Relaxed structures: KTlTe5

In KTlTe5, one Tl atom in 4 was replaced by Si, Hg or Pb. All runs used one cell of 28 atoms, in which the atoms and the lattice relaxed.

KTlTe5 (Cm), relaxed in BEEF-vdW (VASP):
{"group": "Cm", "cell": {"a": 11.446, "b": 9.158, "c": 5.817, "beta": 116.13}, "sites": [["K", "2a", 0.4918, 0.5, 0.9917], ["Te", "2a", 0.1779, 0.5, 0.3353], ["Te", "4b", 0.0799, 0.2571, 0.5785], ["Te", "4b", 0.2686, 0.252, 0.0979], ["Tl", "2a", 0.375, 0, 0.7092]]}

KTlTe5 (Cm), relaxed in r2SCAN+rVV10 (our DFT code):
{"group": "Cm", "cell": {"a": 11.157, "b": 8.831, "c": 5.655, "beta": 116.03}, "sites": [["K", "2a", 0.4942, 0.5, 0.9972], ["Te", "2a", 0.1777, 0.5, 0.3338], ["Te", "4b", 0.0761, 0.2527, 0.576], ["Te", "4b", 0.2722, 0.2475, 0.1006], ["Tl", "2a", 0.3729, 0, 0.7049]]}

Si substituting for Tl in KTlTe5 (Cm), 1 in 4, relaxed in r2SCAN (our DFT code):
28
Lattice="2.4011 9.007 -4.9861 2.4011 -9.007 -4.9861 -11.4155 0 -0.1514" pbc="T T T"
Te 0.506 0 -8.514
Te -1.507 -2.165 -7.359
Te -1.507 2.165 -7.359
Te -7.251 -2.222 -7.261
Te -7.251 2.222 -7.261
Tl -4.263 0 -6.727
Tl 1.802 -4.411 -6.378
Tl 1.802 4.411 -6.378
K -3.369 -4.473 -5.098
K -3.369 4.473 -5.098
K -8.864 0 -4.803
Te -6.213 -6.766 -4.681
Te -0.582 -2.148 -4.705
Te -0.582 2.148 -4.705
Te -6.213 6.766 -4.681
Te -0.21 -6.715 -4.419
Te -6.099 -2.318 -4.45
Te -6.099 2.318 -4.45
Te -0.21 6.715 -4.419
Te -2.118 0 -3.578
Te -7.784 -4.568 -3.473
Te -7.784 4.568 -3.473
Te -9.666 -2.401 -2.277
Te -9.666 2.401 -2.277
Te -4.19 -2.018 -2.069
Te -4.19 2.018 -2.069
Si -5.627 0 -1.053
K -0.025 0 -0.125

Si substituting for Tl in KTlTe5 (Cm), 1 in 4, relaxed in PBEsol (our DFT code):
28
Lattice="2.3333 8.8126 -4.9223 2.3333 -8.8126 -4.9223 -11.0437 0 -0.1257" pbc="T T T"
Te 0.421 0 -8.377
Te -1.494 -2.122 -7.325
Te -1.494 2.122 -7.325
Te -6.932 -2.093 -7.19
Te -6.932 2.093 -7.19
Tl -4.006 0 -6.52
Tl 1.717 -4.297 -6.259
Tl 1.717 4.297 -6.259
K -3.253 -4.332 -5.014
K -3.253 4.332 -5.014
K -8.656 0 -4.773
Te -5.882 -6.731 -4.604
Te -5.882 6.731 -4.604
Te -0.455 -2.177 -4.5
Te -0.455 2.177 -4.5
Te -5.915 -2.205 -4.374
Te -5.915 2.205 -4.374
Te -0.218 -6.465 -4.326
Te -0.218 6.465 -4.326
Te -7.489 -4.55 -3.451
Te -7.489 4.55 -3.451
Te -2.003 0 -3.441
Te -9.424 -2.413 -2.361
Te -9.424 2.413 -2.361
Te -4.06 -1.963 -2.014
Te -4.06 1.963 -2.014
Si -5.569 0 -0.987
K -0.04 0 -0.196

Si substituting for Tl in KTlTe5 (Cm), 1 in 4, relaxed in BEEF-vdW (VASP):
28
Lattice="2.4654 9.1349 -5.0924 2.4654 -9.1349 -5.0924 -11.59 0 -0.0913" pbc="T T T"
Te 0.543 0 -8.665
Te -1.474 -2.202 -7.497
Te -1.474 2.202 -7.497
Te -7.287 -2.238 -7.353
Te -7.287 2.238 -7.353
Tl -4.301 0 -6.8
Tl 1.868 -4.479 -6.532
Tl 1.868 4.479 -6.532
K -3.432 -4.544 -5.231
K -3.432 4.544 -5.231
K -9.002 0 -4.87
Te -0.581 -2.192 -4.782
Te -0.581 2.192 -4.782
Te -6.296 -6.881 -4.711
Te -6.296 6.881 -4.711
Te -0.197 -6.813 -4.461
Te -6.177 -2.356 -4.473
Te -6.177 2.356 -4.473
Te -0.197 6.813 -4.461
Te -2.113 0 -3.633
Te -7.88 -4.637 -3.477
Te -7.88 4.637 -3.477
Te -9.758 -2.438 -2.265
Te -9.758 2.438 -2.265
Te -4.225 -2.026 -2.074
Te -4.225 2.026 -2.074
Si -5.692 0 -1.053
K -0.072 0 -0.208

Si substituting for Tl in KTlTe5 (Cm), 1 in 4, relaxed in r2SCAN+rVV10 (our DFT code):
28
Lattice="2.364 8.835 -4.956 2.364 -8.835 -4.956 -11.2519 0 -0.1566" pbc="T T T"
Te 0.475 0 -8.453
Te -1.485 -2.164 -7.297
Te -1.485 2.164 -7.297
Te -7.153 -2.161 -7.232
Te -7.153 2.161 -7.232
Tl -4.21 0 -6.648
Tl 1.741 -4.363 -6.372
Tl 1.741 4.363 -6.372
K -3.337 -4.373 -5.059
K -3.337 4.373 -5.059
K -8.793 0 -4.848
Te -6.086 -6.689 -4.648
Te -0.542 -2.154 -4.635
Te -0.542 2.154 -4.635
Te -6.086 6.689 -4.648
Te -0.217 -6.54 -4.406
Te -6.006 -2.223 -4.449
Te -6.006 2.223 -4.449
Te -0.217 6.54 -4.406
Te -7.667 -4.485 -3.464
Te -2.083 0 -3.517
Te -7.667 4.485 -3.464
Te -9.505 -2.311 -2.281
Te -9.505 2.311 -2.281
Te -4.13 -2.011 -2.066
Te -4.13 2.011 -2.066
Si -5.591 0 -1.056
K -0.04 0 -0.114

Si substituting for Tl in KTlTe5 (Cm), 1 in 4, relaxed in HSE06 (our DFT code):
28
Lattice="2.4217 9.1091 -4.9039 2.4217 -9.1091 -4.9039 -11.5756 0 -0.1787" pbc="T T T"
Te 0.51 0 -8.35
Te -1.543 -2.143 -7.279
Te -1.543 2.143 -7.279
Te -7.329 -2.252 -7.118
Te -7.329 2.252 -7.118
Tl -4.29 0 -6.766
Tl 1.846 -4.393 -6.281
Tl 1.846 4.393 -6.281
K -3.44 -4.498 -5.036
K -3.44 4.498 -5.036
Te -0.632 -2.124 -4.652
K -8.965 0 -4.685
Te -0.632 2.124 -4.652
Te -6.328 -6.768 -4.646
Te -6.328 6.768 -4.646
Te -0.255 -6.866 -4.365
Te -6.246 -2.405 -4.403
Te -6.246 2.405 -4.403
Te -0.255 6.866 -4.365
Te -2.142 0 -3.55
Te -7.897 -4.631 -3.446
Te -7.897 4.631 -3.446
Te -9.855 -2.481 -2.28
Te -9.855 2.481 -2.28
Te -4.237 -2.008 -1.979
Te -4.237 2.008 -1.979
Si -5.689 0 -0.995
K -0.005 0 -0.141

Hg substituting for Tl in KTlTe5 (Cm), 1 in 4, relaxed in r2SCAN (our DFT code):
28
Lattice="2.3021 9.1146 -5.1187 2.3021 -9.1146 -5.1187 -10.9345 0 -0.1395" pbc="T T T"
K -6.239 0 -10.351
Te 0.289 0 -8.422
Te -6.785 -2.299 -7.488
Te -1.551 -2.179 -7.46
Te -1.551 2.179 -7.46
Te -6.785 2.299 -7.488
Tl 1.55 -4.468 -6.646
Tl -3.914 0 -6.617
Tl 1.55 4.468 -6.646
K -8.618 0 -5.15
K -3.152 -4.496 -5.081
K -3.152 4.496 -5.081
Te -5.606 -6.983 -4.935
Te -5.606 6.983 -4.935
Te -5.91 -2.308 -4.849
Te -5.91 2.308 -4.849
Te -0.436 -6.872 -4.656
Te -0.418 -2.229 -4.66
Te -0.418 2.229 -4.66
Te -0.436 6.872 -4.656
Te -7.479 -4.538 -3.653
Te -7.479 4.538 -3.653
Te -1.989 0 -3.425
Te -9.198 -2.528 -2.485
Te -9.198 2.528 -2.485
Te -3.886 -2.047 -2.061
Te -3.886 2.047 -2.061
Hg -5.937 0 -0.799

Hg substituting for Tl in KTlTe5 (Cm), 1 in 4, relaxed in PBEsol (our DFT code):
28
Lattice="2.2639 8.8746 -5.0321 2.2639 -8.8746 -5.0321 -10.6657 0 -0.0979" pbc="T T T"
Te 0.418 0 -8.277
Te -6.678 -2.177 -7.398
Te -6.678 2.177 -7.398
Te -1.452 -2.146 -7.305
Te -1.452 2.146 -7.305
Tl -3.877 0 -6.554
Tl 1.56 -4.333 -6.492
Tl 1.56 4.333 -6.492
K -3.08 -4.413 -5.012
K -8.378 0 -4.986
K -3.08 4.413 -5.012
Te -5.487 -6.877 -4.76
Te -5.487 6.877 -4.76
Te -5.672 -2.211 -4.615
Te -5.672 2.211 -4.615
Te -0.309 -6.608 -4.507
Te -0.427 -2.214 -4.501
Te -0.427 2.214 -4.501
Te -0.309 6.608 -4.507
Te -7.217 -4.514 -3.574
Te -7.217 4.514 -3.574
Te -2.025 0 -3.371
Te -8.945 -2.464 -2.406
Te -8.945 2.464 -2.406
Te -3.924 -2.04 -2.134
Te -3.924 2.04 -2.134
Hg -5.633 0 -0.797
K 0.009 0 -0.119

Hg substituting for Tl in KTlTe5 (Cm), 1 in 4, relaxed in BEEF-vdW (VASP):
28
Lattice="2.3852 9.2337 -5.2157 2.3852 -9.2337 -5.2157 -11.166 0 -0.0687" pbc="T T T"
Te 0.374 0 -8.54
Te -1.496 -2.204 -7.581
Te -1.496 2.204 -7.581
Te -6.828 -2.318 -7.536
Te -6.828 2.318 -7.536
Tl 1.643 -4.537 -6.772
Tl 1.643 4.537 -6.772
Tl -3.949 0 -6.691
K -3.248 -4.56 -5.241
K -8.811 0 -5.196
K -3.248 4.56 -5.241
Te -5.757 -7.063 -4.957
Te -5.757 7.063 -4.957
Te -6.031 -2.323 -4.833
Te -6.031 2.323 -4.833
Te -0.416 -6.954 -4.688
Te -0.44 -2.266 -4.725
Te -0.44 2.266 -4.725
Te -0.416 6.954 -4.688
Te -7.594 -4.62 -3.624
Te -7.594 4.62 -3.624
Te -1.988 0 -3.457
Te -9.36 -2.561 -2.458
Te -9.36 2.561 -2.458
Te -3.874 -2.115 -2.069
Te -3.874 2.115 -2.069
Hg -6.046 0 -0.857
K -11.126 0 -0.101

Hg substituting for Tl in KTlTe5 (Cm), 1 in 4, relaxed in r2SCAN+rVV10 (our DFT code):
28
Lattice="2.2916 8.8972 -5.0574 2.2916 -8.8972 -5.0574 -10.8928 0 -0.1415" pbc="T T T"
Te 0.298 0 -8.308
Te -6.765 -2.197 -7.399
Te -1.542 -2.181 -7.373
Te -6.765 2.197 -7.399
Te -1.542 2.181 -7.373
Tl 1.539 -4.38 -6.589
Tl -3.901 0 -6.614
Tl 1.539 4.38 -6.589
K -8.621 0 -5.126
K -3.179 -4.367 -5.039
K -3.179 4.367 -5.039
Te -5.599 -6.829 -4.841
Te -5.599 6.829 -4.841
Te -5.888 -2.188 -4.75
Te -5.888 2.188 -4.75
Te -0.417 -6.661 -4.575
Te -0.408 -2.216 -4.579
Te -0.408 2.216 -4.579
Te -0.417 6.661 -4.575
Te -7.425 -4.449 -3.602
Te -7.425 4.449 -3.602
Te -1.977 0 -3.393
Te -9.175 -2.416 -2.448
Te -9.175 2.416 -2.448
Te -3.875 -2.063 -2.051
Te -3.875 2.063 -2.051
Hg -5.854 0 -0.836
K -10.831 0 -0.178

Hg substituting for Tl in KTlTe5 (Cm), 1 in 4, relaxed in HSE06 (our DFT code):
28
Lattice="2.2791 9.2866 -5.1022 2.2791 -9.2866 -5.1022 -10.9375 0 -0.1896" pbc="T T T"
K -6.28 0 -10.202
Te 0.28 0 -8.45
Te -6.842 -2.467 -7.532
Te -6.842 2.467 -7.532
Te -1.517 -2.151 -7.395
Te -1.517 2.151 -7.395
Tl -3.946 0 -6.675
Tl 1.479 -4.531 -6.576
Tl 1.479 4.531 -6.576
K -8.613 0 -5.188
Te -5.626 -7.117 -5.042
K -3.144 -4.593 -5
K -3.144 4.593 -5
Te -5.626 7.117 -5.042
Te -5.923 -2.388 -4.934
Te -5.923 2.388 -4.934
Te -0.468 -7.06 -4.714
Te -0.455 -2.242 -4.718
Te -0.455 2.242 -4.718
Te -0.468 7.06 -4.714
Te -7.517 -4.527 -3.683
Te -7.517 4.527 -3.683
Te -2.095 0 -3.418
Te -9.159 -2.591 -2.513
Te -9.159 2.591 -2.513
Te -3.887 -1.999 -2.107
Te -3.887 1.999 -2.107
Hg -6.055 0 -0.7

Pb substituting for Tl in KTlTe5 (Cm), 1 in 4, relaxed in r2SCAN (our DFT code):
28
Lattice="2.3894 9.0068 -5.1034 2.3894 -9.0068 -5.1034 -11.191 0 -0.067" pbc="T T T"
Te 0.484 0 -8.595
Te -7.065 -2.291 -7.375
Te -7.065 2.291 -7.375
Te -1.392 -2.17 -7.349
Te -1.392 2.17 -7.349
Tl -4.085 0 -6.744
Tl 1.749 -4.471 -6.589
Tl 1.749 4.471 -6.589
K -3.227 -4.502 -5.112
K -3.227 4.502 -5.112
K -8.728 0 -5.033
Te -6.014 -6.759 -4.699
Te -0.496 -2.167 -4.696
Te -0.496 2.167 -4.696
Te -6.014 6.759 -4.699
Te -5.934 -2.29 -4.576
Te -5.934 2.29 -4.576
Te -0.253 -6.734 -4.536
Te -0.253 6.734 -4.536
Te -7.628 -4.484 -3.482
Te -2.076 0 -3.536
Te -7.628 4.484 -3.482
Te -9.339 -2.33 -2.228
Te -3.96 -2.174 -2.188
Te -3.96 2.174 -2.188
Te -9.339 2.33 -2.228
Pb -5.898 0 -1.257
K -0.027 0 -0.028

Pb substituting for Tl in KTlTe5 (Cm), 1 in 4, relaxed in PBEsol (our DFT code):
28
Lattice="2.3716 8.7233 -5.0564 2.3716 -8.7233 -5.0564 -10.917 0 0.0228" pbc="T T T"
Te 0.449 0 -8.477
Te -1.34 -2.144 -7.29
Te -1.34 2.144 -7.29
Te -6.783 -2.174 -7.24
Te -6.783 2.174 -7.24
Tl -3.838 0 -6.581
Tl 1.714 -4.348 -6.526
Tl 1.714 4.348 -6.526
K -3.148 -4.328 -5.047
K 2.345 0 -5.007
K -3.148 4.328 -5.047
Te -5.743 -6.629 -4.514
Te -0.337 -2.206 -4.505
Te -0.337 2.206 -4.505
Te -5.743 6.629 -4.514
Te -0.256 -6.443 -4.438
Te -5.778 -2.121 -4.445
Te -5.778 2.121 -4.445
Te -0.256 6.443 -4.438
Te -7.395 -4.374 -3.389
Te -1.911 0 -3.419
Te -7.395 4.374 -3.389
Te -9.149 -2.246 -2.211
Te -9.149 2.246 -2.211
Te -3.783 -2.118 -2.136
Te -3.783 2.118 -2.136
Pb -5.87 0 -1.319
K -0.049 0 -0.051

Pb substituting for Tl in KTlTe5 (Cm), 1 in 4, relaxed in BEEF-vdW (VASP):
28
Lattice="2.4613 9.123 -5.1976 2.4613 -9.123 -5.1976 -11.3978 0 -0.0075" pbc="T T T"
Te 0.53 0 -8.71
Te -7.118 -2.308 -7.452
Te -1.351 -2.209 -7.456
Te -1.351 2.209 -7.456
Te -7.118 2.308 -7.452
Tl -4.119 0 -6.832
Tl 1.83 -4.527 -6.718
Tl 1.83 4.527 -6.718
K -3.306 -4.555 -5.233
K -3.306 4.555 -5.233
K -8.905 0 -5.115
Te -6.111 -6.858 -4.722
Te -0.496 -2.205 -4.744
Te -0.496 2.205 -4.744
Te -6.111 6.858 -4.722
Te -0.251 -6.822 -4.569
Te -6.04 -2.313 -4.589
Te -6.04 2.313 -4.589
Te -0.251 6.822 -4.569
Te -2.083 0 -3.568
Te -7.74 -4.548 -3.478
Te -7.74 4.548 -3.478
Te -9.464 -2.352 -2.213
Te -3.998 -2.2 -2.192
Te -3.998 2.2 -2.192
Te -9.464 2.352 -2.213
Pb -5.986 0 -1.297
K -0.076 0 -0.105

Pb substituting for Tl in KTlTe5 (Cm), 1 in 4, relaxed in r2SCAN+rVV10 (our DFT code):
28
Lattice="2.3635 8.8331 -5.0702 2.3635 -8.8331 -5.0702 -11.0579 0 -0.0611" pbc="T T T"
Te 0.47 0 -8.53
Te -6.978 -2.227 -7.324
Te -1.364 -2.17 -7.288
Te -6.978 2.227 -7.324
Te -1.364 2.17 -7.288
Tl -4.037 0 -6.694
Tl 1.695 -4.407 -6.571
Tl 1.695 4.407 -6.571
K -3.202 -4.41 -5.081
K -3.202 4.41 -5.081
K -8.653 0 -5.04
Te -5.914 -6.671 -4.643
Te -0.452 -2.174 -4.628
Te -0.452 2.174 -4.628
Te -5.914 6.671 -4.643
Te -0.25 -6.566 -4.509
Te -5.847 -2.204 -4.548
Te -5.847 2.204 -4.548
Te -0.25 6.566 -4.509
Te -2.038 0 -3.477
Te -7.531 -4.399 -3.45
Te -7.531 4.399 -3.45
Te -9.216 -2.236 -2.216
Te -3.901 -2.162 -2.176
Te -9.216 2.236 -2.216
Te -3.901 2.162 -2.176
Pb -5.885 0 -1.28
K -0.044 0 -0.032

Pb substituting for Tl in KTlTe5 (Cm), 1 in 4, relaxed in HSE06 (our DFT code):
28
Lattice="2.4044 9.0731 -5.0313 2.4044 -9.0731 -5.0313 -11.3205 0 -0.094" pbc="T T T"
K -6.51 0 -10.153
Te 0.472 0 -8.491
Te -1.423 -2.149 -7.276
Te -1.423 2.149 -7.276
Te -7.128 -2.317 -7.247
Te -7.128 2.317 -7.247
Tl -4.099 0 -6.746
Tl 1.79 -4.467 -6.518
Tl 1.79 4.467 -6.518
K -3.291 -4.512 -5.051
K -3.291 4.512 -5.051
K -8.849 0 -4.961
Te -6.111 -6.753 -4.654
Te -6.111 6.753 -4.654
Te -0.539 -2.138 -4.644
Te -0.539 2.138 -4.644
Te -0.293 -6.846 -4.5
Te -6.076 -2.338 -4.529
Te -6.076 2.338 -4.529
Te -0.293 6.846 -4.5
Te -7.728 -4.52 -3.451
Te -2.08 0 -3.516
Te -7.728 4.52 -3.451
Te -9.479 -2.398 -2.22
Te -9.479 2.398 -2.22
Te -3.985 -2.177 -2.113
Te -3.985 2.177 -2.113
Pb -5.934 0 -1.313
